Relaxed structures from a DFT study of a C dangling bond (backed by three C, a C on a Si site of the top layer) near the interface of SiO2 on the polar faces of 4H-SiC (model 4)

They can include metastable forms and reference structures, such as a clean host or a free molecule. Learned potentials proposed many of the starting structures, and made any amorphous part.

A reaction's end (C92H9O62Si118, charge +1), relaxed in r2SCAN:
281
Lattice="11.0972 0 0 -0.4268 11.089 0 -0.2095 -0.4619 25.8273" pbc="T T T"
C 8.884 4.12 0.644
C 10.213 9.211 0.554
C 1.644 0.391 0.71
C 9.737 1.122 0.717
C 6.713 1.917 0.69
C 0.761 3.327 0.711
C 7.174 9.963 0.679
C 4.179 10.665 0.741
C 3.768 2.574 0.829
C 5.92 4.715 0.81
C 2.945 5.533 0.779
C -0.044 6.277 0.762
C 8.045 7.031 0.789
C 5.069 7.736 0.825
C 2.181 8.56 0.765
Si 6.314 0.151 1.252
Si 0.35 1.606 1.341
Si 8.451 2.371 1.295
Si 10.593 4.567 1.339
Si 1.679 6.787 1.302
Si 9.768 7.518 1.306
Si 0.803 9.746 1.309
Si 8.918 10.457 1.251
Si 3.347 0.841 1.373
Si 2.478 3.816 1.353
Si 7.627 5.303 1.369
Si 4.644 6.006 1.36
Si 6.769 8.238 1.377
Si 5.444 3.056 1.514
Si 3.84 8.971 1.512
C 6.348 0.129 3.196
C 0.363 1.598 3.234
C 8.47 2.35 3.212
C 10.603 4.557 3.237
C 1.662 6.79 3.221
C 9.764 7.523 3.217
C 0.795 9.725 3.216
C 8.911 10.461 3.18
C 3.354 0.847 3.266
C 2.49 3.813 3.256
C 7.624 5.295 3.262
C 4.655 6.018 3.265
C 6.775 8.257 3.264
C 3.809 8.987 3.349
C 5.476 3.061 3.35
Si 9.749 1.104 3.833
Si -0.053 6.291 3.843
Si 10.183 9.239 3.843
Si 7.2 9.986 3.841
Si 1.642 0.363 3.862
Si 6.779 1.833 3.88
Si 3.759 2.574 3.907
Si 0.783 3.324 3.865
Si 8.903 4.062 3.867
Si 5.924 4.8 3.907
Si 2.932 5.542 3.861
Si 8.061 7.025 3.867
Si 5.084 7.744 3.911
Si 2.075 8.498 3.88
Si 4.228 10.727 3.891
C 9.749 1.103 5.737
C -0.058 6.284 5.743
C 10.181 9.243 5.742
C 7.197 9.985 5.746
C 1.645 0.366 5.758
C 6.778 1.839 5.774
C 3.775 2.579 5.787
C 0.786 3.32 5.757
C 8.904 4.058 5.76
C 5.924 4.802 5.787
C 2.929 5.543 5.756
C 8.054 7.021 5.761
C 5.071 7.756 5.79
C 2.071 8.502 5.768
C 4.221 10.726 5.779
Si 8.053 0.609 6.393
Si 5.069 1.353 6.41
Si 2.067 2.096 6.392
Si 10.179 2.824 6.385
Si 7.204 3.565 6.402
Si 4.209 4.309 6.389
Si 1.218 5.048 6.372
Si 9.333 5.785 6.379
Si 6.347 6.527 6.404
Si 3.355 7.265 6.392
Si 0.362 8.01 6.38
Si 8.474 8.753 6.375
Si 5.496 9.489 6.403
Si 2.506 10.229 6.389
Si 10.604 10.967 6.372
C -0.064 -0.114 8.271
C 8.05 0.61 8.295
C 5.072 1.349 8.314
C 2.075 2.105 8.291
C 10.178 2.821 8.295
C 7.205 3.567 8.304
C 4.216 4.305 8.28
C 1.218 5.045 8.266
C 9.328 5.785 8.278
C 6.335 6.531 8.293
C 3.353 7.261 8.29
C 0.36 8.011 8.282
C 8.468 8.755 8.276
C 5.49 9.491 8.315
C 2.505 10.229 8.29
Si 1.646 0.38 8.881
Si 9.747 1.095 8.922
Si 6.783 1.843 8.93
Si 3.793 2.587 8.903
Si 0.783 3.332 8.902
Si 8.913 4.064 8.922
Si 5.919 4.802 8.903
Si 2.928 5.524 8.886
Si -0.059 6.274 8.883
Si 8.041 7.025 8.884
Si 5.055 7.764 8.922
Si 2.076 8.498 8.896
Si 10.173 9.255 8.884
Si 7.2 9.983 8.932
Si 4.206 10.716 8.94
C 1.643 0.391 10.759
C 9.738 1.088 10.834
C 6.791 1.845 10.829
C 3.809 2.585 10.805
C 0.773 3.332 10.806
C 8.92 4.07 10.835
C 5.92 4.804 10.789
C 2.929 5.502 10.773
C -0.052 6.274 10.766
C 8.037 7.031 10.757
C 5.045 7.766 10.828
C 2.076 8.492 10.785
C 10.176 9.262 10.77
C 7.193 9.987 10.845
C 4.196 10.717 10.872
Si 9.759 7.521 11.326
Si 3.331 0.889 11.411
Si 0.344 1.599 11.399
Si 5.524 3.083 11.436
Si 2.495 3.767 11.393
Si 7.625 5.312 11.405
Si 4.623 6.023 11.403
Si 1.663 6.746 11.371
Si 6.767 8.258 11.433
Si 0.797 9.749 11.35
Si 6.344 0.135 11.486
Si 8.495 2.348 11.48
Si 10.618 4.588 11.479
Si 3.752 8.981 11.493
Si 8.9 10.446 11.508
C 9.769 7.524 13.146
C 1.71 6.678 13.225
C 0.829 9.774 13.2
C 0.321 1.593 13.267
C 5.693 3.132 13.333
C 2.532 3.606 13.317
C 7.635 5.342 13.287
C 4.602 6.008 13.282
C 6.769 8.25 13.33
C 6.327 0.159 13.395
C 3.289 1.034 13.355
C 8.537 2.364 13.409
C 10.637 4.628 13.498
C 3.726 8.994 13.482
C 8.898 10.409 13.548
H 4.736 2.873 13.807
Si 8.126 7.054 13.832
Si 1.553 0.358 13.887
C 3.179 2.404 13.892
Si 5.935 4.865 13.905
Si 2.934 5.437 13.917
Si 9.77 1.089 14.007
Si 6.864 1.867 14.029
Si 0.727 3.271 13.989
Si 8.87 4.136 14.025
Si 0.004 6.489 13.952
Si 5.079 7.711 13.95
Si 1.901 8.418 13.955
Si 10.332 9.099 13.958
Si 4.176 10.771 14.02
Si 7.109 9.942 14.074
H 3.369 2.481 14.969
C 0.374 8.02 15.172
O 8.444 7.003 15.446
O 1.449 0.428 15.528
O 5.706 4.927 15.526
O 2.83 5.346 15.534
O 10.02 1.177 15.645
O 0.81 3.005 15.62
O 8.601 4.37 15.644
O 5.349 7.508 15.563
O 6.988 1.911 15.657
O 6.722 9.867 15.695
O 4.221 10.726 15.653
Si 0.417 1.517 16.21
H 0.376 8.068 16.254
Si 8.462 5.765 16.504
Si 5.617 6.218 16.53
Si 5.428 10.23 16.646
Si 2.897 5.473 17.151
Si 6.744 1.858 17.256
O 7.054 6.05 17.314
O 9.796 5.738 17.397
O 1.444 6.093 17.526
O 4.304 6.252 17.481
O 6.255 0.369 17.599
O 5.525 2.874 17.55
O 0.547 1.452 17.786
O 4.841 9.194 17.76
O 3.191 4.089 17.928
O 8.03 2.047 18.23
Si -0.019 6.204 18.25
O -0.349 7.76 18.575
Si 4.483 3.415 18.663
O 10.501 10.375 19.155
Si 0.237 0.865 19.263
Si 4.582 9.589 19.331
O 3.945 -0.293 19.497
O 3.785 2.245 19.477
O 0.051 5.225 19.554
Si -0.012 8.943 19.63
O 5.408 4.301 19.674
O 10.118 1.769 19.847
Si 8.5 1.974 19.802
O 1.591 8.996 19.752
O 5.985 9.94 19.988
O 1.599 0.934 20.131
Si 3.218 0.953 20.213
O 2.245 6.454 20.226
O 4.032 8.329 20.191
O 7.931 3.382 20.409
Si 2.528 8.004 20.626
O 7.924 0.758 20.716
Si 1.086 5.438 20.767
Si 6.444 3.886 20.869
O 8.287 9.297 20.946
O -0.508 8.468 21.097
Si 7.069 10.333 21.081
O 1.821 4.141 21.407
O 5.807 2.589 21.589
O 8.564 6.753 21.718
O 3.647 1.082 21.777
Si 9.16 8.255 21.805
O 6.534 5.14 21.88
O 0.395 6.161 22.04
O 2.142 8.202 22.202
Si 4.581 2.16 22.529
O 6.543 10.064 22.593
Si 7.485 6.108 22.75
Si 2.457 4.366 22.906
O 3.806 3.517 22.955
Si 1.39 7.015 23.034
O 2.619 5.948 23.302
O 6.63 7.377 23.378
O 9.188 8.552 23.411
Si 6.242 8.945 23.733
O 5.213 1.537 23.892
O 8.238 5.179 23.889
O 4.635 9.032 23.948
O 7.659 2.551 24.048
O 2.968 -0.341 24.144
O 0.983 1.428 24.108
O 10.126 3.267 24.091
O 1.488 3.918 24.092
O -0.017 10.053 24.073
O 0.333 7.46 24.178
Si 10.378 8.675 24.517
Si 8.655 3.736 24.576
Si 1.47 0.003 24.679
Si 0.473 2.846 24.691
Si 6.278 2.277 24.863
Si 3.464 9.628 24.875
O 7.036 9.469 25.05
O 5.745 3.837 25.219
O 2.452 8.33 25.203
H 9.535 0.672 25.444
H 2.772 5.082 25.516
H -0.257 5.797 25.494
H 7.797 6.569 25.525
H 3.624 2.124 25.563
H 4.798 7.279 25.559

A reaction's end (C92H9O62Si118, charge +1), relaxed in r2SCAN:
281
Lattice="11.0972 0 0 -0.4268 11.089 0 -0.2095 -0.4619 25.8273" pbc="T T T"
C 8.884 4.12 0.641
C 10.212 9.213 0.555
C 1.644 0.392 0.71
C 9.737 1.122 0.718
C 6.712 1.916 0.686
C 0.76 3.328 0.711
C 7.176 9.96 0.684
C 4.18 10.665 0.742
C 3.768 2.574 0.829
C 5.921 4.714 0.809
C 2.946 5.533 0.778
C -0.044 6.278 0.763
C 8.046 7.03 0.788
C 5.071 7.735 0.826
C 2.183 8.56 0.764
Si 6.316 0.151 1.252
Si 0.35 1.606 1.342
Si 8.45 2.371 1.293
Si 10.592 4.568 1.338
Si 1.68 6.787 1.302
Si 9.769 7.519 1.307
Si 0.803 9.746 1.307
Si 8.92 10.457 1.254
Si 3.348 0.84 1.373
Si 2.478 3.816 1.352
Si 7.628 5.303 1.368
Si 4.645 6.005 1.359
Si 6.771 8.236 1.38
Si 5.445 3.055 1.513
Si 3.842 8.971 1.512
C 6.352 0.127 3.196
C 0.365 1.598 3.235
C 8.472 2.349 3.212
C 10.603 4.558 3.236
C 1.664 6.791 3.22
C 9.765 7.524 3.219
C 0.797 9.726 3.215
C 8.914 10.461 3.183
C 3.356 0.846 3.267
C 2.491 3.813 3.256
C 7.625 5.294 3.262
C 4.657 6.017 3.265
C 6.778 8.255 3.267
C 3.812 8.986 3.349
C 5.478 3.059 3.35
Si 9.752 1.103 3.836
Si -0.052 6.292 3.843
Si 10.186 9.239 3.845
Si 7.205 9.985 3.843
Si 1.644 0.363 3.862
Si 6.782 1.832 3.881
Si 3.76 2.573 3.907
Si 0.784 3.325 3.865
Si 8.904 4.062 3.868
Si 5.926 4.798 3.907
Si 2.933 5.542 3.861
Si 8.063 7.024 3.869
Si 5.088 7.742 3.91
Si 2.077 8.499 3.878
Si 4.232 10.727 3.891
C 9.755 1.102 5.742
C -0.057 6.285 5.742
C 10.186 9.244 5.745
C 7.205 9.983 5.749
C 1.648 0.367 5.758
C 6.782 1.836 5.778
C 3.776 2.579 5.787
C 0.787 3.321 5.756
C 8.905 4.056 5.761
C 5.926 4.798 5.788
C 2.931 5.544 5.754
C 8.057 7.019 5.764
C 5.078 7.753 5.788
C 2.074 8.504 5.765
C 4.227 10.725 5.78
Si 8.059 0.607 6.398
Si 5.071 1.354 6.412
Si 2.067 2.096 6.393
Si 10.18 2.824 6.388
Si 7.206 3.563 6.404
Si 4.21 4.309 6.389
Si 1.219 5.05 6.369
Si 9.335 5.783 6.38
Si 6.35 6.521 6.407
Si 3.359 7.269 6.386
Si 0.366 8.01 6.38
Si 8.482 8.748 6.38
Si 5.505 9.486 6.4
Si 2.511 10.231 6.387
Si 10.611 10.968 6.38
C -0.051 -0.114 8.286
C 8.06 0.605 8.304
C 5.071 1.352 8.321
C 2.07 2.109 8.289
C 10.178 2.822 8.298
C 7.205 3.561 8.31
C 4.211 4.307 8.28
C 1.218 5.051 8.26
C 9.329 5.78 8.278
C 6.338 6.517 8.301
C 3.359 7.272 8.279
C 0.367 8.012 8.281
C 8.482 8.744 8.284
C 5.507 9.483 8.307
C 2.516 10.236 8.286
Si 1.664 0.386 8.896
Si 9.76 1.097 8.934
Si 6.786 1.836 8.933
Si 3.779 2.592 8.906
Si 0.781 3.34 8.905
Si 8.912 4.061 8.927
Si 5.913 4.786 8.911
Si 2.927 5.54 8.873
Si -0.06 6.275 8.881
Si 8.045 7.011 8.892
Si 5.062 7.759 8.916
Si 2.083 8.509 8.889
Si 10.188 9.254 8.896
Si 7.217 9.973 8.93
Si 4.224 10.707 8.929
C 2.923 5.537 10.743
C 1.682 0.406 10.787
C 6.794 1.826 10.84
C 3.774 2.597 10.811
C 0.767 3.354 10.801
C 8.908 4.065 10.842
C 5.9 4.769 10.814
C -0.06 6.281 10.762
C 8.037 7.005 10.769
C 5.059 7.753 10.821
C 2.084 8.515 10.774
C 10.199 9.262 10.785
C 7.226 9.966 10.84
C 4.235 10.695 10.846
C 9.762 1.093 10.852
Si 1.652 6.779 11.348
Si 9.757 7.521 11.336
Si 3.406 0.874 11.417
Si 0.38 1.623 11.417
Si 5.482 3.028 11.426
Si 2.471 3.837 11.405
Si 7.599 5.282 11.425
Si 4.612 6.015 11.399
Si 6.78 8.24 11.431
Si 0.821 9.772 11.379
Si 6.38 0.097 11.474
Si 8.499 2.342 11.483
Si 10.601 4.6 11.488
Si 3.767 8.965 11.474
Si 8.928 10.446 11.512
C 1.652 6.799 13.191
C 9.735 7.538 13.157
C 0.866 9.86 13.234
C 0.394 1.647 13.283
C 2.335 3.951 13.28
C 7.527 5.26 13.315
C 4.577 5.988 13.277
C 6.784 8.222 13.326
C 6.404 0.075 13.388
C 3.529 0.974 13.363
C 8.517 2.351 13.416
C 5.382 2.906 13.373
C 10.56 4.66 13.504
C 3.75 8.933 13.461
C 8.943 10.416 13.551
H 3.059 3.283 13.761
Si 8.097 7.002 13.836
Si 1.708 0.46 13.917
C 4.26 2.13 13.926
Si 5.798 4.749 13.944
Si 2.854 5.6 13.889
Si -0.025 6.52 13.95
Si 5.107 7.665 13.94
Si 9.83 1.094 14.015
Si 6.871 1.765 14.045
Si 0.726 3.372 13.984
Si 8.827 4.127 14.037
Si 1.887 8.474 13.96
Si 10.355 9.129 13.953
Si 4.29 10.632 14.005
Si 7.184 9.893 14.077
H 4.095 2.283 15.001
C 0.37 8.045 15.178
O 8.432 6.953 15.445
O 2.798 5.517 15.515
O 1.58 0.554 15.555
O 10.097 1.185 15.646
O 0.818 3.091 15.622
O 5.606 4.854 15.563
O 5.378 7.463 15.553
O 4.307 10.618 15.638
O 6.981 1.873 15.66
O 8.568 4.326 15.664
O 6.807 9.81 15.702
Si 0.484 1.594 16.21
H 0.343 8.103 16.259
Si 8.443 5.725 16.513
Si 5.586 6.18 16.541
Si 5.505 10.152 16.653
Si 2.878 5.503 17.132
Si 6.752 1.809 17.267
O 7.026 5.996 17.308
O 9.773 5.72 17.41
O 4.284 6.274 17.501
O 6.327 0.301 17.594
O 5.497 2.777 17.553
O 1.422 6.078 17.556
O 0.575 1.501 17.792
O 3.211 4.081 17.834
O 4.897 9.149 17.784
O 8.031 2.045 18.232
Si -0.045 6.203 18.259
Si 4.463 3.399 18.631
O -0.369 7.766 18.561
O 10.494 10.388 19.119
Si 0.242 0.877 19.248
Si 4.579 9.597 19.333
O 3.944 -0.272 19.436
O 3.718 2.284 19.481
O 5.41 4.287 19.624
O 0.013 5.242 19.577
Si -0.028 8.956 19.61
O 1.576 9.005 19.743
O 10.124 1.779 19.84
Si 8.507 1.979 19.805
O 5.951 9.981 20.032
O 1.59 0.911 20.139
Si 3.21 0.952 20.194
O 2.222 6.464 20.235
O 4.011 8.35 20.199
O 7.93 3.39 20.399
Si 2.506 8.017 20.628
O 7.941 0.766 20.728
Si 6.436 3.891 20.839
Si 1.059 5.453 20.779
O 8.264 9.29 20.94
O 10.575 8.483 21.077
Si 7.067 10.347 21.099
O 1.791 4.151 21.41
O 5.799 2.597 21.564
O 8.562 6.752 21.708
O 3.667 1.061 21.753
O 6.522 5.15 21.847
Si 9.153 8.257 21.796
O 0.377 6.177 22.054
O 2.125 8.214 22.205
Si 4.58 2.158 22.509
O 6.562 10.082 22.617
Si 7.475 6.107 22.733
O 3.792 3.509 22.928
Si 2.447 4.368 22.899
Si 1.384 7.022 23.041
O 2.613 5.951 23.295
O 6.627 7.379 23.365
O 9.191 8.551 23.402
Si 6.247 8.945 23.736
O 5.213 1.544 23.876
O 8.221 5.173 23.873
O 4.639 9.039 23.948
O 7.659 2.548 24.046
O 2.967 -0.339 24.144
O 0.98 1.43 24.108
O 10.127 3.275 24.089
O 1.493 3.918 24.096
O -0.02 10.057 24.074
O 0.334 7.465 24.192
Si 10.373 8.678 24.516
Si 8.652 3.738 24.57
Si 1.468 0.005 24.678
Si 0.473 2.849 24.691
Si 6.275 2.277 24.857
Si 3.466 9.63 24.875
O 7.044 9.452 25.057
O 5.742 3.836 25.217
O 2.457 8.331 25.203
H 9.536 0.67 25.445
H 2.774 5.081 25.515
H -0.258 5.799 25.495
H 7.797 6.569 25.524
H 3.624 2.123 25.562
H 4.802 7.28 25.56

A reaction's end (C92H9O62Si118, charge +1), relaxed in r2SCAN:
281
Lattice="11.0972 0 0 -0.4268 11.089 0 -0.2095 -0.4619 25.8273" pbc="T T T"
C 8.886 4.117 0.644
C 10.212 9.212 0.554
C 1.646 0.39 0.708
C 9.739 1.12 0.718
C 6.714 1.914 0.688
C 0.763 3.326 0.71
C 7.177 9.961 0.686
C 4.181 10.663 0.74
C 3.77 2.571 0.829
C 5.923 4.712 0.81
C 2.948 5.53 0.777
C -0.043 6.275 0.761
C 8.047 7.028 0.79
C 5.072 7.733 0.825
C 2.183 8.557 0.762
Si 6.316 0.149 1.252
Si 0.352 1.605 1.341
Si 8.452 2.369 1.295
Si 10.595 4.565 1.339
Si 1.681 6.784 1.301
Si 9.771 7.517 1.305
Si 0.805 9.744 1.305
Si 8.921 10.456 1.256
Si 3.349 0.838 1.371
Si 2.48 3.814 1.352
Si 7.63 5.301 1.37
Si 4.646 6.003 1.359
Si 6.772 8.235 1.379
Si 5.447 3.053 1.514
Si 3.843 8.968 1.509
C 6.352 0.127 3.196
C 0.366 1.597 3.234
C 8.473 2.347 3.213
C 10.606 4.555 3.237
C 1.665 6.787 3.219
C 9.768 7.522 3.217
C 0.798 9.723 3.213
C 8.915 10.46 3.183
C 3.357 0.844 3.265
C 2.493 3.81 3.256
C 7.628 5.291 3.264
C 4.659 6.015 3.264
C 6.78 8.255 3.266
C 3.812 8.984 3.346
C 5.479 3.057 3.35
Si 9.753 1.103 3.837
Si -0.05 6.289 3.842
Si 10.187 9.237 3.844
Si 7.206 9.985 3.842
Si 1.644 0.36 3.861
Si 6.783 1.831 3.881
Si 3.762 2.57 3.906
Si 0.786 3.322 3.865
Si 8.907 4.059 3.87
Si 5.928 4.795 3.907
Si 2.935 5.539 3.86
Si 8.066 7.022 3.867
Si 5.089 7.741 3.907
Si 2.078 8.496 3.876
Si 4.232 10.725 3.889
C 9.754 1.103 5.745
C -0.054 6.281 5.742
C 10.186 9.241 5.742
C 7.205 9.986 5.747
C 1.647 0.363 5.756
C 6.783 1.836 5.777
C 3.778 2.574 5.786
C 0.79 3.318 5.758
C 8.91 4.053 5.765
C 5.929 4.796 5.787
C 2.934 5.539 5.754
C 8.06 7.018 5.76
C 5.079 7.753 5.783
C 2.074 8.5 5.762
C 4.226 10.723 5.776
Si 8.058 0.61 6.402
Si 5.074 1.35 6.41
Si 2.069 2.092 6.393
Si 10.187 2.823 6.395
Si 7.21 3.561 6.406
Si 4.213 4.303 6.389
Si 1.223 5.045 6.371
Si 9.337 5.782 6.38
Si 6.352 6.522 6.399
Si 3.362 7.265 6.382
Si 0.366 8.007 6.378
Si 8.478 8.749 6.376
Si 5.505 9.487 6.395
Si 2.51 10.227 6.383
Si 10.607 10.965 6.377
C -0.063 -0.118 8.277
C 8.055 0.615 8.312
C 5.076 1.344 8.314
C 2.074 2.098 8.289
C 10.192 2.823 8.312
C 7.212 3.563 8.313
C 4.218 4.294 8.281
C 1.227 5.045 8.266
C 9.332 5.781 8.28
C 6.341 6.523 8.287
C 3.363 7.266 8.273
C 0.364 8.007 8.279
C 8.471 8.749 8.276
C 5.505 9.488 8.3
C 2.512 10.228 8.28
Si 1.651 0.372 8.885
Si 9.757 1.098 8.94
Si 6.779 1.846 8.944
Si 3.787 2.571 8.903
Si 0.802 3.335 8.919
Si 8.922 4.061 8.933
Si 5.922 4.797 8.899
Si 2.94 5.533 8.869
Si -0.056 6.269 8.881
Si 8.044 7.018 8.884
Si 5.067 7.764 8.904
Si 2.083 8.498 8.882
Si 10.175 9.249 8.886
Si 7.209 9.983 8.933
Si 4.218 10.703 8.927
C 2.951 5.527 10.744
C 1.65 0.376 10.759
C 3.788 2.553 10.805
C 0.813 3.344 10.842
C 5.917 4.799 10.789
C -0.051 6.266 10.764
C 8.036 7.019 10.759
C 5.067 7.769 10.803
C 2.081 8.492 10.765
C 10.172 9.251 10.769
C 7.207 9.992 10.847
C 4.217 10.69 10.837
C 9.751 1.099 10.859
C 6.772 1.855 10.865
C 8.93 4.066 10.85
Si 1.664 6.753 11.341
Si 9.758 7.509 11.328
Si 0.793 9.736 11.345
Si 3.351 0.821 11.428
Si 0.377 1.603 11.42
Si 5.466 3.09 11.423
Si 2.553 3.813 11.396
Si 7.623 5.297 11.407
Si 4.639 6.045 11.381
Si 6.78 8.262 11.428
Si 6.342 0.123 11.489
Si 8.485 2.35 11.5
Si 10.636 4.581 11.503
Si 3.764 8.959 11.469
Si 8.914 10.451 11.518
C 9.747 7.487 13.149
C 1.682 6.703 13.188
C 0.784 9.726 13.185
C 3.301 0.647 13.325
C 0.379 1.61 13.283
C 2.705 3.763 13.324
C 7.605 5.294 13.298
C 4.63 6.053 13.262
C 6.79 8.264 13.328
C 6.317 0.136 13.4
C 8.453 2.366 13.43
C 5.314 3.124 13.366
C 3.74 8.897 13.448
C 10.677 4.592 13.529
C 8.922 10.425 13.564
H 3.532 1.603 13.812
Si 8.108 7.033 13.834
Si 1.581 0.294 13.882
C 3.934 3.181 13.9
Si 5.888 4.884 13.912
Si 2.952 5.593 13.898
Si 5.112 7.712 13.936
Si 1.883 8.415 13.937
Si 9.782 1.126 14.021
Si 6.729 1.868 14.05
Si 0.894 3.28 14.006
Si 8.88 4.114 14.046
Si -0.002 6.468 13.953
Si 10.32 9.069 13.956
Si 4.189 10.615 13.989
Si 7.14 9.958 14.085
H 3.866 2.982 14.976
C 0.372 7.997 15.169
O 8.426 6.99 15.446
O 1.437 0.365 15.527
O 5.685 4.937 15.532
O 2.828 5.491 15.517
O 10.053 1.27 15.649
O 0.978 2.98 15.63
O 5.377 7.516 15.556
O 4.229 10.588 15.628
O 6.903 1.946 15.664
O 8.6 4.363 15.661
O 6.767 9.876 15.71
Si 0.48 1.515 16.201
H 0.376 8.046 16.25
Si 8.463 5.76 16.513
Si 5.622 6.236 16.54
Si 5.441 10.19 16.642
Si 2.895 5.534 17.143
Si 6.69 1.858 17.269
O 7.053 6.041 17.324
O 9.8 5.752 17.399
O 1.442 6.138 17.535
O 4.311 6.29 17.491
O 6.196 0.368 17.574
O 5.488 2.884 17.576
O 0.59 1.448 17.78
O 4.888 9.171 17.792
O 3.181 4.133 17.894
O 7.985 2.023 18.232
Si -0.023 6.232 18.256
O -0.366 7.783 18.583
Si 4.444 3.447 18.672
O 10.48 10.395 19.157
Si 0.233 0.883 19.253
Si 4.573 9.629 19.338
O 3.917 -0.26 19.444
O 3.721 2.293 19.486
O 0.054 5.25 19.556
Si -0.027 8.967 19.636
O 5.376 4.325 19.684
O 10.113 1.808 19.802
Si 8.492 1.983 19.795
O 1.576 9.017 19.765
O 5.942 10.043 20.027
O 1.576 0.941 20.152
Si 3.196 0.969 20.203
O 2.251 6.48 20.233
O 4.024 8.379 20.214
O 7.911 3.394 20.387
Si 2.521 8.033 20.639
O 7.974 0.769 20.748
Si 1.09 5.462 20.768
Si 6.428 3.897 20.863
O 8.238 9.267 20.934
O 10.57 8.496 21.102
Si 7.068 10.356 21.101
O 1.819 4.161 21.403
O 5.799 2.593 21.577
O 8.572 6.746 21.725
O 3.654 1.073 21.762
Si 9.143 8.259 21.804
O 6.531 5.143 21.882
O 0.395 6.182 22.039
O 2.136 8.22 22.215
Si 4.576 2.158 22.521
O 6.56 10.084 22.618
Si 7.486 6.106 22.753
Si 2.453 4.374 22.904
O 3.794 3.51 22.95
Si 1.389 7.027 23.042
O 2.617 5.956 23.303
O 6.636 7.381 23.377
O 9.179 8.564 23.409
Si 6.25 8.948 23.739
O 5.211 1.538 23.884
O 8.236 5.175 23.891
O 4.642 9.034 23.948
O 7.657 2.548 24.046
O 2.969 -0.346 24.141
O 0.998 1.434 24.107
O 10.125 3.258 24.091
O 1.478 3.93 24.087
O -0.024 10.062 24.074
O 0.326 7.468 24.182
Si 10.369 8.683 24.515
Si 8.655 3.731 24.576
Si 1.472 0.005 24.677
Si 0.476 2.848 24.689
Si 6.276 2.274 24.86
Si 3.467 9.625 24.873
O 7.043 9.463 25.059
O 5.744 3.834 25.219
O 2.456 8.326 25.2
H 9.535 0.668 25.445
H 2.775 5.079 25.514
H -0.256 5.795 25.493
H 7.798 6.566 25.526
H 3.627 2.122 25.562
H 4.804 7.277 25.559
